Relaxed structures: Fm-3m NaBr(100) on Fd-3m ZnRh2O4(100)

2 cells of NaBr(100) on 1 of ZnRh2O4(100), with [010] along [011]; the film is strained by +2.1% and +2.1% in the plane and −0.6% along its normal. The learned potential PET-MAD placed the film on the substrate, for up to three pairs of terminations. DFT then relaxed up to 6 Å on each side of the interface, with the rest of the substrate held and the rest of the film rigid, and the same atoms of each slab alone.

The interface (14 Br, 14 Na, 44 O, 22 Rh and 11 Zn atoms), relaxed in r2SCAN+rVV10:
105
Lattice="6.0143 0 0 0 6.0143 0 0 0 57.6" pbc="T T F"
O 1.665 3.435 7.131
Rh 0.313 4.628 7.476
O 4.829 5.679 7.584
Zn 2.681 2.93 8.581
O 2.981 1.316 9.543
O 6.008 1.282 9.505
O 0.009 4.556 9.469
Rh 1.445 5.937 9.501
Rh 4.527 5.96 9.455
O 2.994 4.582 9.603
Zn 5.99 2.848 10.588
O 1.644 0.003 11.558
O 4.38 0.005 11.553
Rh 3.003 1.497 11.614
Rh 3.007 4.51 11.625
O 1.618 3.003 11.705
O 4.376 3.005 11.708
Zn 6.002 0 12.675
O 3.007 1.62 13.662
Rh 1.504 3.007 13.744
Rh 4.511 3.007 13.744
O 3.007 4.395 13.662
O 0 1.62 13.826
O 0 4.395 13.826
Zn 3.007 0 14.807
O 1.388 3.007 15.788
O 4.627 3.007 15.788
Rh 0 1.504 15.871
Rh 0 4.511 15.871
O 1.388 0 15.953
O 4.627 0 15.953
Zn 3.007 3.007 16.934
O 0 1.388 17.915
O 0 4.627 17.915
Rh 1.504 0 17.997
Rh 4.511 0 17.997
O 3.007 1.388 18.079
O 3.007 4.627 18.079
Zn 0 3.007 19.06
O 1.62 0 20.041
O 4.395 0 20.041
Rh 3.007 1.504 20.123
Rh 3.007 4.511 20.123
O 1.62 3.007 20.205
O 4.395 3.007 20.205
Zn 0 0 21.186
O 3.007 1.62 22.168
Rh 1.504 3.007 22.25
Rh 4.511 3.007 22.25
O 3.007 4.395 22.168
O 0 1.62 22.332
O 0 4.395 22.332
Zn 3.007 0 23.313
O 1.388 3.007 24.294
O 4.627 3.007 24.294
Rh 0 1.504 24.376
Rh 0 4.511 24.376
O 1.388 0 24.458
O 4.627 0 24.458
Zn 3.004 2.995 25.45
O 0.007 1.372 26.41
O 0.011 4.628 26.42
Rh 1.52 0.001 26.501
Rh 4.522 0.001 26.497
O 3.021 1.378 26.581
O 3.008 4.65 26.572
Zn 0.126 2.98 27.545
O 4.459 6.005 28.525
O 1.74 2.988 28.566
Rh 3.104 4.444 28.608
O 1.706 5.993 28.556
Rh 3.072 1.512 28.661
O 4.482 2.994 28.693
Zn 0.109 5.599 29.477
O 3.215 1.749 30.552
Rh 4.142 3.354 30.7
O 5.593 4.524 30.872
Na 3.338 0.895 32.678
Br 0.342 1.13 32.746
Na 0.428 4.114 32.88
Br 3.329 3.969 32.963
Na 0.402 1.034 35.688
Br 3.409 0.973 35.735
Br 0.432 4.038 35.789
Na 3.453 3.975 35.869
Br 0.417 1.005 38.705
Na 3.424 1.005 38.705
Na 0.417 4.012 38.705
Br 3.424 4.012 38.705
Na 0.417 1.005 41.633
Br 3.424 1.005 41.633
Br 0.417 4.012 41.633
Na 3.424 4.012 41.633
Br 0.417 1.005 44.56
Na 3.424 1.005 44.56
Na 0.417 4.012 44.56
Br 3.424 4.012 44.56
Na 0.429 1.011 47.509
Br 3.425 1.004 47.474
Br 0.418 4.011 47.474
Na 3.437 4.018 47.509
Na 3.429 1.005 50.352
Na 0.422 4.012 50.352
Br 0.42 1.002 50.473
Br 3.427 4.01 50.473

The strained slab of Fm-3m NaBr(100) alone (14 Br and 14 Na atoms), relaxed in r2SCAN+rVV10:
28
Lattice="6.0143 0 0 0 6.0143 0 0 0 30.72" pbc="T T F"
Br 0.422 1.014 6.519
Br 3.429 4.021 6.519
Na 3.43 1.014 6.639
Na 0.423 4.022 6.639
Na 0.42 1.014 9.486
Br 3.426 1.014 9.521
Br 0.419 4.021 9.521
Na 3.427 4.021 9.486
Br 0.417 1.015 12.433
Na 3.424 1.015 12.433
Na 0.417 4.022 12.433
Br 3.424 4.022 12.433
Na 0.417 1.015 15.361
Br 3.424 1.015 15.361
Br 0.417 4.022 15.361
Na 3.424 4.022 15.361
Br 0.417 1.015 18.288
Na 3.424 1.015 18.288
Na 0.417 4.022 18.288
Br 3.424 4.022 18.288
Na 0.43 1.02 21.237
Br 3.425 1.013 21.201
Br 0.418 4.02 21.201
Na 3.437 4.028 21.237
Na 3.429 1.015 24.08
Na 0.422 4.022 24.08
Br 0.421 1.012 24.201
Br 3.428 4.019 24.201
